Relaxed point defects in BaHfB2O6 (R-3)

Each is one defect in a periodic cell, named by the atoms that it adds and removes. Nearby atoms may have rearranged, and its site needn't be the most stable one. Unless it was free, the lattice is the bulk crystal's, which may come from another functional.

F in place of one O atom (B12Ba6FHf6O35, charge +1), loosely relaxed in r2SCAN:
60
Lattice="-2.5822 -7.4542 5.6336 -7.7466 1.4908 5.6336 -7.7466 -1.4908 -5.6336" pbc="T T T"
Hf -10.335 -2.961 -2.788
O -10.569 -4.608 -1.566
O -11.653 -1.956 -1.579
O -6.486 -1.918 -1.621
B -7.775 -1.448 -1.606
O -8.83 -2.319 -1.53
Ba -7.788 -4.38 0.013
Ba -10.323 -0.122 0.038
Ba -5.144 -0.012 0.005
O -9.037 -7.078 1.51
B -7.698 -7.456 1.579
B -12.926 -7.438 1.643
O -6.731 -6.502 1.556
O -10.106 -4.355 1.639
O -4.883 -4.324 1.569
B -5.135 -2.979 1.618
O -11.606 -2.519 1.639
O -6.429 -2.517 1.605
O -1.261 -2.485 1.637
O -14.42 -2.079 1.587
O -9.253 -2.15 1.579
O -4.09 -2.086 1.592
O -7.503 0.141 1.608
O -12.569 0.157 1.615
O -2.311 0.167 1.618
O -11.904 -6.514 1.65
B -15.466 -2.962 1.65
B -10.325 -3 1.652
Hf -10.222 -6.068 2.705
Hf -5.143 -5.963 2.787
Hf -12.912 -1.45 2.815
Hf -7.739 -1.502 2.824
O -15.772 -7.593 4.043
O -5.394 -7.61 4
O -13.856 -5.475 4.007
O -8.784 -5.398 3.987
O -3.585 -5.375 3.998
O -16.742 -4.9 4.044
O -6.446 -4.945 4.018
B -13.018 -4.455 4.011
B -7.741 -4.495 3.991
B -2.553 -4.465 4.012
O -8.003 -3.15 4.048
O -13.207 -3.144 4.036
O -9.08 -0.529 4.047
B -10.356 -0.02 4.014
B -5.196 0.003 4.029
O -10.597 -7.544 4.059
F -11.607 -4.843 4.07
O -11.423 -0.881 4.105
O -6.244 -0.883 4.079
Ba -5.18 -2.978 5.614
Ba -7.811 1.417 5.557
Ba -10.237 -2.863 5.715
O -11.643 -5.513 7.141
B -10.351 -5.967 7.224
O -6.479 -5.514 7.21
O -9.308 -5.063 7.215
O -7.485 -2.823 7.257
Hf -7.781 -4.495 8.433

F in place of one O atom (B12Ba6FHf6O35, charge -1), loosely relaxed in r2SCAN:
60
Lattice="-2.5822 -7.4542 5.6336 -7.7466 1.4908 5.6336 -7.7466 -1.4908 -5.6336" pbc="T T T"
B -7.764 -1.568 -1.665
O -10.627 -4.621 -1.558
O -8.776 -2.496 -1.596
O -11.598 -1.889 -1.593
O -6.459 -2.006 -1.513
Ba -10.309 -8.857 0.112
Ba -7.754 -4.522 0.076
Ba -12.856 -4.488 0.154
O -11.766 -6.73 1.389
O -11.594 -2.299 1.445
B -12.888 -7.503 1.547
O -9.068 -6.786 1.491
B -7.837 -7.353 1.64
O -4.9 -4.359 1.595
O -10.148 -4.208 1.629
B -15.532 -2.995 1.63
B -10.34 -2.851 1.586
O -1.338 -2.558 1.6
O -4.168 -2.097 1.608
O -9.259 -2.003 1.59
O -7.406 0.128 1.611
O -2.398 0.08 1.579
O -12.838 0.22 1.638
O -6.691 -6.574 1.651
B -5.186 -3.014 1.656
O -6.489 -2.594 1.67
O -14.496 -2.094 1.67
Hf -15.464 -5.952 2.805
Hf -12.902 -1.481 2.823
Hf -2.618 -1.511 2.836
Hf -5.157 -5.959 2.886
Hf -10.533 -5.858 2.85
Hf -7.739 -1.477 2.87
B -12.777 -4.591 3.467
O -10.641 -7.699 3.824
O -13.857 -5.364 3.936
O -8.719 -5.411 3.861
O -12.859 -3.246 3.854
O -3.557 -5.394 4.036
O -16.731 -4.855 4.005
B -7.748 -4.467 3.968
B -2.557 -4.462 4.014
O -8.075 -3.126 4.038
O -11.358 -0.859 4.033
B -5.157 0.021 4.038
O -15.763 -7.574 4.053
O -6.422 -4.847 4.082
O -6.177 -0.896 4.087
O -9.023 -0.404 4.081
B -10.321 0.043 4.065
O -5.442 -7.562 4.154
F -11.052 -5.416 4.856
Ba -7.792 -7.413 5.601
Ba -10.358 -2.955 5.646
Ba -12.947 -7.349 5.694
O -6.41 -5.478 7.199
O -9.298 -5.059 7.237
O -7.521 -2.847 7.173
B -10.306 -5.989 7.318
O -11.619 -5.618 7.438

F in place of one O atom (B12Ba6FHf6O35, atomic moments summing to 0.5 μB), loosely relaxed in r2SCAN:
60
Lattice="-2.5822 -7.4542 5.6336 -7.7466 1.4908 5.6336 -7.7466 -1.4908 -5.6336" pbc="T T T"
Hf -10.348 -2.975 -2.767
O -8.777 -2.411 -1.566
O -11.619 -1.876 -1.588
O -6.444 -1.937 -1.58
B -7.748 -1.505 -1.617
O -10.627 -4.607 -1.545
Ba -7.73 -4.466 0.032
Ba -5.127 -0.018 0.024
Ba -0.044 -0.024 0.031
Ba -12.899 -4.464 0.163
O -9.02 -6.935 1.499
O -11.576 -2.377 1.538
B -12.904 -7.462 1.628
B -7.732 -7.411 1.607
O -11.819 -6.621 1.586
O -6.679 -6.542 1.639
O -4.838 -4.353 1.628
B -15.53 -2.976 1.622
B -10.318 -2.917 1.625
O -6.443 -2.598 1.642
O -1.311 -2.475 1.599
O -14.453 -2.121 1.63
O -9.226 -2.095 1.563
O -4.127 -2.088 1.622
O -7.428 0.103 1.616
O -2.373 0.13 1.607
O -12.685 0.182 1.588
O -10.157 -4.28 1.688
B -5.137 -3.014 1.664
Hf -10.277 -5.993 2.784
Hf -12.902 -1.456 2.805
Hf -5.114 -5.971 2.868
Hf -7.721 -1.527 2.851
B -13.183 -4.363 3.566
O -8.643 -5.492 3.923
O -15.826 -7.592 4.013
O -10.599 -7.616 4
O -13.971 -5.362 4.031
O -16.74 -4.842 4.004
B -7.683 -4.514 3.989
B -2.563 -4.452 4.028
O -8.043 -3.187 4.023
B -10.314 -0.006 4.04
B -5.186 0.012 4.025
O -5.379 -7.6 4.106
O -3.549 -5.404 4.058
O -6.361 -4.876 4.083
O -13.127 -3.104 4.066
O -11.378 -0.877 4.053
O -6.19 -0.923 4.086
O -9.032 -0.497 4.062
F -11.305 -5.077 4.332
Ba -12.903 -7.413 5.644
Ba -10.317 -2.941 5.655
O -6.433 -5.465 7.229
O -9.3 -5.088 7.174
O -7.591 -2.841 7.175
B -10.314 -6.014 7.267
O -11.618 -5.597 7.302
Hf -7.792 -4.48 8.417
